Relaxed point defects in Rh7Ir3 (C2/m)

Each is one defect in a periodic cell, named by the atoms that it adds and removes. Nearby atoms may have rearranged, and its site needn't be the most stable one. Unless it was free, the lattice is the bulk crystal's, which may come from another functional.

Sb in place of one Rh atom (Ir18Rh41Sb), relaxed in r2SCAN:
60
Lattice="5.8214 -5.7164 5.2889 11.6429 0 10.5779 -2.1025 0 10.5778" pbc="T T T"
Ir 3.161 -1.901 4.759
Rh 4.215 -3.79 6.36
Rh 6.885 -3.788 6.89
Rh 2.648 -1.89 7.414
Ir 5.294 -1.899 7.935
Ir 5.293 -5.714 7.994
Rh 7.938 -5.714 8.465
Rh 7.938 -1.894 8.468
Rh 3.727 -3.801 8.998
Rh 6.366 -3.801 9.525
Ir 8.983 -3.811 10.048
Ir 2.117 -1.91 10.048
Rh 4.774 -5.714 10.579
Rh 4.774 -1.909 10.58
Ir 7.429 -5.714 11.106
Ir 7.432 -1.909 11.11
Rh 10.051 -5.714 11.638
Rh 3.183 -3.802 11.634
Rh 10.036 -1.921 11.649
Rh 12.692 -5.714 12.164
Rh 5.822 -3.801 12.161
Rh 12.706 -1.923 12.179
Rh 8.47 -3.822 12.703
Rh 1.611 -1.895 12.69
Ir 4.256 -5.714 13.165
Ir 11.116 -3.813 13.224
Ir 4.254 -1.899 13.224
Rh 6.887 -5.714 13.749
Rh 6.9 -1.89 13.744
Rh 13.758 -3.817 13.757
Rh 9.547 -5.714 14.293
Rh 2.664 -3.789 14.269
Rh 9.548 -1.91 14.287
Rh 12.159 -5.714 14.81
Rh 5.334 -3.79 14.799
Rh 12.187 -1.91 14.814
Ir 14.75 -5.713 15.319
Ir 7.938 -3.802 15.337
Sb 3.723 -5.714 15.868
Rh 10.596 -3.803 15.869
Rh 3.723 -1.895 15.868
Ir 6.442 -5.714 16.418
Ir 13.253 -3.802 16.399
Ir 6.388 -1.901 16.4
Rh 9.032 -5.714 16.927
Rh 9.004 -1.91 16.923
Rh 11.644 -5.714 17.443
Rh 11.643 -1.911 17.449
Rh 14.305 -5.714 17.988
Rh 7.433 -3.817 17.979
Ir 10.075 -3.813 18.513
Rh 12.721 -3.822 19.033
Rh 8.499 -5.714 19.573
Rh 8.485 -1.923 19.558
Rh 11.14 -5.714 20.098
Rh 11.155 -1.922 20.088
Ir 13.762 -5.714 20.63
Rh 9.545 -3.817 21.157
Ir 12.209 -3.811 21.689
Rh 13.254 -5.714 23.271

Sb in place of one Ir atom (Ir17Rh42Sb), relaxed in r2SCAN:
60
Lattice="5.8214 -5.7164 5.2889 11.6429 0 10.5779 -2.1025 0 10.5778" pbc="T T T"
Sb -0.526 0 2.644
Rh 2.161 0 3.184
Ir 3.16 -1.9 4.75
Rh -1.059 0 5.337
Ir 1.607 0 5.818
Rh 4.221 -3.781 6.327
Rh 4.231 0 6.34
Rh 6.892 -3.781 6.856
Rh 6.868 0 6.871
Rh 2.653 -1.899 7.404
Ir 5.296 -1.898 7.933
Ir -1.577 0 7.933
Rh 7.938 -1.899 8.463
Rh 1.054 0 8.454
Rh 3.699 -3.781 9.01
Rh 3.724 0 8.996
Rh 6.37 -3.781 9.539
Rh 6.361 0 9.527
Ir 8.981 -3.816 10.039
Ir 8.985 0 10.049
Ir 2.102 -1.891 10.052
Rh 4.766 -1.9 10.583
Ir 7.432 -1.9 11.117
Ir 0.565 0 11.106
Rh 3.179 -3.806 11.634
Rh 10.043 -1.935 11.616
Rh 3.182 0 11.643
Rh 12.714 -1.936 12.145
Rh 5.818 -3.805 12.161
Rh 5.801 0 12.16
Rh 8.475 -3.817 12.693
Rh 1.607 -1.91 12.695
Rh 8.43 0 12.683
Ir 11.117 -3.818 13.222
Ir 4.245 -1.912 13.222
Rh 6.882 -1.91 13.75
Rh 13.76 -3.817 13.752
Rh 2.671 -3.805 14.284
Rh 9.521 -1.936 14.299
Rh 2.688 0 14.284
Rh 5.31 -3.806 14.81
Rh 12.192 -1.935 14.828
Rh 5.307 0 14.801
Ir 7.923 -3.825 15.341
Ir 7.925 0 15.339
Rh 10.588 -3.817 15.872
Rh 3.723 -1.9 15.861
Ir 13.253 -3.816 16.406
Ir 6.387 -1.891 16.392
Rh 9.001 -1.911 16.923
Rh 11.639 -1.912 17.449
Rh 7.429 -3.807 17.984
Rh 7.436 0 17.99
Ir 10.066 -3.804 18.511
Rh 12.703 -3.807 19.039
Rh 8.493 -1.912 19.573
Rh 11.131 -1.911 20.099
Rh 9.548 0 21.108
Rh 9.544 -3.817 21.15
Ir 12.209 -3.825 21.681
